Relaxed point defects in CaSr4O5 (R-3m)

Each is one defect in a periodic cell, named by the atoms that it adds and removes. Nearby atoms may have rearranged, and its site needn't be the most stable one. Unless it was free, the lattice is the bulk crystal's, which may come from another functional.

Ca in place of one O atom (Ca8O34Sr28, charge +4), loosely relaxed in r2SCAN+rVV10:
70
Lattice="-7.1657 -6.2057 0 1.7914 -9.3086 0 0 -2.0686 14.654" pbc="T T T"
Ca -3.073 -12.066 0.025
Ca -0.524 -5.924 0.032
Ca 0.02 -0.608 0.036
Ca -5.353 -13.455 0.051
O -5.304 -11.573 1.087
O 0.145 -8.119 1.095
O -5.566 -5.136 1.113
O -3.578 -8.276 1.286
O 0.041 -2.283 1.348
O -1.624 -11.241 1.352
O -1.982 -5.095 1.351
Sr -3.559 -10.306 2.88
Sr 0.031 -10.339 2.92
Sr -5.357 -7.27 2.875
Sr -1.836 -7.235 2.878
Sr -0.016 -4.16 2.925
Sr -3.608 -4.11 2.914
Sr -5.37 -13.446 3.041
O -5.345 -15.517 4.311
O -3.595 -12.38 4.31
O -5.372 -9.314 4.279
O -1.781 -9.302 4.276
O -3.589 -6.199 4.278
O -0.016 -6.23 4.303
O -1.794 -3.1 4.289
Sr -1.792 -11.369 5.843
Sr -3.583 -8.27 5.836
Sr -1.792 -5.172 5.838
Sr -3.573 -14.486 5.863
Sr -5.377 -11.361 5.858
Sr -0.012 -8.278 5.865
Sr 0 -2.064 5.851
O -5.37 -13.44 7.318
O -1.789 -13.439 7.314
O -3.587 -10.332 7.315
O -0.005 -10.337 7.319
O -5.368 -7.246 7.317
O -1.8 -7.241 7.314
O 0.001 -4.136 7.316
Sr -5.373 -15.515 8.794
Sr -3.57 -12.398 8.765
Sr -5.376 -9.312 8.772
Sr -1.804 -9.304 8.77
Sr -3.576 -6.192 8.761
Sr -0.015 -6.206 8.759
Sr -1.782 -3.105 8.752
O -5.371 -11.373 10.313
O -1.796 -11.371 10.318
O -3.584 -8.277 10.314
O -1.792 -5.164 10.29
O -3.613 -14.492 10.366
O 0.031 -8.288 10.368
O -0.004 -2.029 10.374
Sr -5.373 -13.305 11.647
Sr -0.119 -10.405 11.647
Sr -5.254 -7.304 11.642
Sr -1.783 -13.464 11.715
Sr -1.777 -7.218 11.712
Sr -0.019 -4.131 11.715
Sr -3.583 -10.336 11.779
O -3.554 -12.427 13.281
O 0.036 -12.394 13.317
O -5.418 -9.309 13.293
O -1.777 -9.262 13.289
O -3.624 -6.177 13.319
O -0.009 -6.24 13.313
Ca -5.296 -11.508 14.624
Ca -1.708 -11.229 14.625
Ca -3.739 -8.271 14.629
Ca -1.793 -5.174 14.64

Ca in place of one O atom (Ca8O34Sr28, charge -2, atomic moments summing to 1 μB), loosely relaxed in r2SCAN+rVV10:
70
Lattice="-7.1657 -6.2057 0 1.7914 -9.3086 0 0 -2.0686 14.654" pbc="T T T"
Ca -5.375 -15.505 -0.001
O -5.378 -11.376 1.301
O -1.787 -11.383 1.29
O -3.578 -8.279 1.286
O 0.002 -8.283 1.306
O -5.365 -5.171 1.303
O -1.786 -5.172 1.295
O 0.001 -2.075 1.291
Sr -5.369 -13.452 2.85
Sr -0.001 -10.364 2.803
Sr -3.577 -10.347 2.788
Sr -5.371 -7.245 2.789
Sr -1.792 -7.239 2.789
Sr -3.569 -4.134 2.807
Sr -0.012 -4.129 2.801
O -5.375 -15.557 4.219
O -3.55 -12.402 4.221
O -0.018 -6.192 4.23
O -5.375 -9.272 4.252
O -1.819 -9.343 4.256
O -3.541 -6.226 4.262
O -1.785 -3.112 4.288
Sr -3.459 -14.56 5.711
Sr -5.374 -11.211 5.704
Sr -0.134 -8.362 5.7
Sr -1.833 -11.446 5.828
Sr -3.582 -8.277 5.809
Sr -1.718 -5.18 5.832
Sr -0.021 -2.008 5.831
Ca -5.374 -13.444 7.315
O -0.06 -10.388 7.314
O -3.523 -10.3 7.313
O -5.344 -7.321 7.294
O -1.876 -7.223 7.305
O -3.499 -4.154 7.32
O -0.029 -4.056 7.334
Sr -5.35 -9.369 8.795
Sr -1.752 -9.24 8.797
Sr -3.655 -6.196 8.795
Sr -1.793 -3.103 8.818
Sr -5.375 -15.681 8.922
Sr -3.446 -12.324 8.927
Sr -0.127 -6.125 8.917
O -3.59 -8.263 10.34
O -3.566 -14.495 10.396
O -5.374 -11.335 10.406
O -1.763 -11.342 10.372
O -0.035 -8.286 10.404
O -1.833 -5.152 10.368
O 0.002 -2.106 10.373
Sr -5.381 -13.44 11.776
Sr -1.791 -13.447 11.838
Sr -3.582 -10.321 11.823
Sr -0.004 -10.34 11.84
Sr -5.364 -7.248 11.826
Sr -1.805 -7.244 11.82
Sr -0.002 -4.132 11.837
O -5.37 -15.515 13.326
O -3.584 -12.403 13.32
O -0.005 -12.408 13.341
O -5.375 -9.302 13.335
O -1.795 -9.304 13.336
O -3.589 -6.207 13.332
O -0.01 -6.206 13.323
Ca -3.593 -14.482 14.642
Ca -5.374 -11.387 14.628
Ca -1.791 -11.377 14.641
Ca -3.584 -8.273 14.643
Ca 0.011 -8.272 14.64
Ca -1.791 -5.174 14.638

Ca in place of one O atom (Ca8O34Sr28, charge -4), loosely relaxed in r2SCAN+rVV10:
70
Lattice="-7.1657 -6.2057 0 1.7914 -9.3086 0 0 -2.0686 14.654" pbc="T T T"
Ca 1.788 -9.298 0.005
O -5.383 -11.373 1.282
O -1.787 -11.386 1.276
O -3.584 -8.288 1.265
O 0.003 -8.292 1.291
O -5.364 -5.169 1.296
O -1.781 -5.168 1.272
O -0.001 -2.072 1.272
Sr -3.586 -10.355 2.783
Sr -0.009 -10.371 2.809
Sr -1.786 -7.254 2.782
Sr -5.369 -7.248 2.778
Sr -3.553 -4.142 2.796
Sr -0.007 -4.118 2.808
Sr -5.377 -13.449 2.88
O -0.057 -6.171 4.131
O -5.377 -15.579 4.166
O -3.528 -12.412 4.161
O -1.841 -9.366 4.216
O -5.371 -9.249 4.214
O -3.519 -6.236 4.207
O -1.79 -3.113 4.274
Sr -3.425 -14.584 5.689
Sr -5.365 -11.225 5.701
Sr -0.129 -8.365 5.714
Sr -1.87 -11.462 5.848
Sr -3.577 -8.28 5.799
Sr -1.681 -5.202 5.831
Sr -0.019 -1.983 5.831
Ca -5.372 -13.445 7.314
O -0.11 -10.483 7.298
O -3.476 -10.209 7.319
O -5.334 -7.357 7.291
O -1.916 -7.2 7.304
O -3.45 -4.178 7.318
O -0.043 -4.016 7.333
Sr -5.349 -9.393 8.788
Sr -1.72 -9.227 8.772
Sr -3.688 -6.183 8.789
Sr -1.796 -3.092 8.832
Sr -5.39 -15.669 8.92
Sr -3.446 -12.319 8.909
Sr -0.158 -6.1 8.942
O -1.742 -11.32 10.414
O -3.586 -8.263 10.357
O -1.859 -5.141 10.419
O 0.001 -2.128 10.413
O -3.526 -14.519 10.489
O -5.369 -11.309 10.459
O -0.059 -8.277 10.465
Sr -5.373 -13.443 11.745
Sr -1.8 -13.435 11.847
Sr -3.574 -10.315 11.821
Sr 0.006 -10.333 11.846
Sr -5.368 -7.255 11.824
Sr -1.821 -7.233 11.832
Sr -0.006 -4.132 11.85
O -5.366 -15.516 13.346
O -3.586 -12.394 13.337
O -0.011 -6.209 13.333
O 0 -12.402 13.367
O -5.372 -9.304 13.356
O -1.795 -9.3 13.354
O -3.592 -6.212 13.361
Ca -3.598 -14.484 14.641
Ca -5.372 -11.387 14.621
Ca -1.791 -11.376 14.642
Ca 0.016 -8.27 14.641
Ca -1.792 -5.175 14.637
Ca -3.583 -8.273 14.65

Ca in place of one O atom (Ca8O34Sr28, charge +3, atomic moments summing to 0.3 μB), loosely relaxed in r2SCAN+rVV10:
70
Lattice="-7.1657 -6.2057 0 1.7914 -9.3086 0 0 -2.0686 14.654" pbc="T T T"
Ca -5.364 -13.445 0.317
O -5.304 -11.483 1.209
O 0.066 -8.16 1.21
O -5.499 -5.178 1.221
O -1.672 -11.274 1.334
O -3.579 -8.274 1.294
O -1.936 -5.117 1.333
O 0.031 -2.222 1.329
Sr -3.569 -10.318 2.862
Sr 0.022 -10.336 2.88
Sr -5.362 -7.269 2.861
Sr -1.822 -7.233 2.859
Sr -0.004 -4.156 2.879
Sr -3.602 -4.116 2.874
Sr -5.374 -13.44 3.151
O -5.354 -15.524 4.332
O -3.578 -12.389 4.337
O -5.376 -9.32 4.288
O -1.778 -9.3 4.28
O -3.593 -6.196 4.282
O -0.021 -6.211 4.334
O -1.791 -3.102 4.281
Sr -1.786 -11.369 5.825
Sr -3.582 -8.273 5.818
Sr -1.796 -5.166 5.822
Sr -0.004 -2.066 5.829
Sr -3.557 -14.496 5.874
Sr -5.372 -11.345 5.869
Sr -0.027 -8.289 5.871
O -5.369 -13.444 7.297
O -1.786 -13.437 7.306
O -3.58 -10.332 7.309
O -0.003 -10.338 7.312
O -5.371 -7.251 7.303
O -1.802 -7.238 7.302
O 0 -4.133 7.305
Sr -5.372 -15.513 8.791
Sr -3.574 -12.406 8.771
Sr -5.376 -9.307 8.778
Sr -1.802 -9.302 8.779
Sr -3.583 -6.2 8.76
Sr -0.003 -6.209 8.755
Sr -1.781 -3.098 8.754
O -3.595 -14.486 10.329
O -5.371 -11.389 10.298
O -1.782 -11.362 10.299
O -3.598 -8.265 10.302
O 0.017 -8.274 10.327
O -1.789 -5.17 10.262
O -0.002 -2.046 10.332
Sr -5.371 -13.376 11.697
Sr -1.766 -13.441 11.691
Sr -0.058 -10.371 11.696
Sr -5.316 -7.267 11.7
Sr -1.802 -7.218 11.695
Sr -0.009 -4.154 11.694
Sr -3.582 -10.338 11.758
O -3.518 -12.384 13.286
O 0.008 -12.435 13.299
O -5.391 -9.366 13.29
O -1.837 -9.259 13.289
O -3.566 -6.178 13.3
O -0.032 -6.198 13.3
Ca -3.1 -14.162 14.589
Ca -5.296 -11.483 14.618
Ca -1.733 -11.244 14.616
Ca -3.72 -8.286 14.62
Ca -0.5 -8.009 14.597
Ca -1.793 -5.171 14.629
Ca 0.018 -2.637 14.597

Ca in place of one O atom (Ca8O34Sr28, charge -1, atomic moments summing to 1.4 μB), loosely relaxed in r2SCAN+rVV10:
70
Lattice="-7.1657 -6.2057 0 1.7914 -9.3086 0 0 -2.0686 14.654" pbc="T T T"
O -5.378 -11.374 1.304
O -1.785 -11.378 1.294
O -3.58 -8.273 1.291
O 0.004 -8.28 1.31
O -5.366 -5.17 1.309
O -1.784 -5.169 1.296
O 0.001 -2.069 1.298
Sr -5.369 -13.448 2.84
Sr 0 -10.365 2.789
Sr -3.577 -10.344 2.78
Sr -5.373 -7.249 2.777
Sr -1.793 -7.236 2.777
Sr -3.566 -4.131 2.795
Sr -0.012 -4.128 2.792
O -5.374 -15.54 4.249
O -3.549 -12.399 4.227
O -0.017 -6.187 4.24
O -5.373 -9.267 4.264
O -1.819 -9.342 4.261
O -3.539 -6.224 4.267
O -1.783 -3.105 4.295
Sr -3.444 -14.567 5.683
Sr -5.371 -11.215 5.696
Sr -0.148 -8.368 5.678
Sr -1.836 -11.446 5.825
Sr -3.581 -8.279 5.808
Sr -1.715 -5.177 5.824
Sr -0.023 -2.012 5.834
Ca -5.373 -13.445 7.315
O -0.055 -10.384 7.314
O -3.528 -10.304 7.313
O -5.341 -7.315 7.292
O -1.845 -7.219 7.307
O -3.53 -4.158 7.32
O -0.032 -4.064 7.334
Sr -5.351 -9.365 8.793
Sr -1.748 -9.24 8.8
Sr -3.661 -6.2 8.802
Sr -1.791 -3.099 8.818
Sr -5.377 -15.679 8.93
Sr -0.139 -6.119 8.945
Sr -3.434 -12.318 8.95
O -3.591 -8.272 10.331
O -3.567 -14.499 10.386
O -5.375 -11.351 10.377
O -1.763 -11.345 10.366
O -0.034 -8.289 10.398
O -1.836 -5.154 10.361
O -0.001 -2.11 10.364
Sr -5.381 -13.443 11.786
Sr -3.582 -10.321 11.837
Sr -0.006 -10.343 11.848
Sr -5.362 -7.25 11.834
Sr -1.808 -7.248 11.832
Sr -0.001 -4.128 11.85
Sr -1.789 -13.451 11.85
O -5.37 -15.517 13.321
O -3.587 -12.406 13.316
O -0.002 -12.413 13.337
O -5.375 -9.308 13.328
O -1.798 -9.308 13.332
O -3.59 -6.21 13.33
O -0.009 -6.207 13.317
Ca -3.594 -14.484 14.642
Ca -5.373 -11.39 14.63
Ca -1.791 -11.377 14.641
Ca -3.585 -8.271 14.644
Ca 0.012 -8.271 14.639
Ca -1.79 -5.176 14.638
Ca -5.375 -17.57 14.65

Ca in place of one O atom (Ca8O34Sr28, charge -3, atomic moments summing to 0.5 μB), loosely relaxed in r2SCAN+rVV10:
70
Lattice="-7.1657 -6.2057 0 1.7914 -9.3086 0 0 -2.0686 14.654" pbc="T T T"
Ca -5.373 -15.503 0.007
O -5.375 -11.378 1.29
O -1.787 -11.385 1.282
O -3.584 -8.283 1.269
O 0.007 -8.287 1.298
O -5.364 -5.166 1.307
O -1.79 -5.166 1.276
O -0.004 -2.072 1.278
Sr -3.585 -10.351 2.782
Sr -0.009 -10.359 2.804
Sr -5.372 -7.245 2.782
Sr -1.791 -7.245 2.777
Sr -3.557 -4.141 2.812
Sr -0.007 -4.125 2.792
Sr -5.375 -13.447 2.897
O -0.075 -6.158 4.134
O -5.374 -15.598 4.19
O -3.507 -12.387 4.199
O -5.382 -9.265 4.223
O -1.835 -9.342 4.23
O -3.535 -6.241 4.242
O -1.776 -3.11 4.28
Sr -3.445 -14.566 5.711
Sr -5.372 -11.223 5.699
Sr -0.127 -8.353 5.697
Sr -1.818 -11.445 5.829
Sr -3.59 -8.289 5.813
Sr -1.694 -5.202 5.846
Sr -0.017 -2.009 5.839
Ca -5.37 -13.441 7.321
O -0.068 -10.383 7.316
O -3.523 -10.308 7.311
O -5.346 -7.344 7.284
O -1.916 -7.24 7.316
O -3.467 -4.139 7.311
O -0.029 -4.029 7.344
Sr -5.358 -9.363 8.789
Sr -1.769 -9.241 8.797
Sr -3.681 -6.175 8.785
Sr -1.786 -3.091 8.814
Sr -5.377 -15.668 8.925
Sr -3.452 -12.336 8.935
Sr -0.138 -6.123 8.921
O -3.598 -8.267 10.349
O -5.374 -11.294 10.428
O -1.746 -11.342 10.396
O -0.073 -8.3 10.421
O -1.839 -5.135 10.385
O 0.006 -2.111 10.401
O -3.506 -14.531 10.498
Sr -5.373 -13.444 11.727
Sr -1.793 -13.44 11.85
Sr -3.574 -10.329 11.822
Sr 0.003 -10.334 11.845
Sr -5.368 -7.253 11.836
Sr -1.815 -7.237 11.813
Sr 0 -4.132 11.842
O -5.373 -15.513 13.337
O -3.589 -12.399 13.329
O -5.369 -9.306 13.349
O -1.795 -9.301 13.344
O -0.01 -6.211 13.318
O 0.003 -12.403 13.357
O -3.583 -6.213 13.351
Ca -3.596 -14.486 14.64
Ca -5.374 -11.389 14.619
Ca -1.79 -11.377 14.64
Ca -3.583 -8.272 14.645
Ca 0.015 -8.269 14.64
Ca -1.791 -5.175 14.635
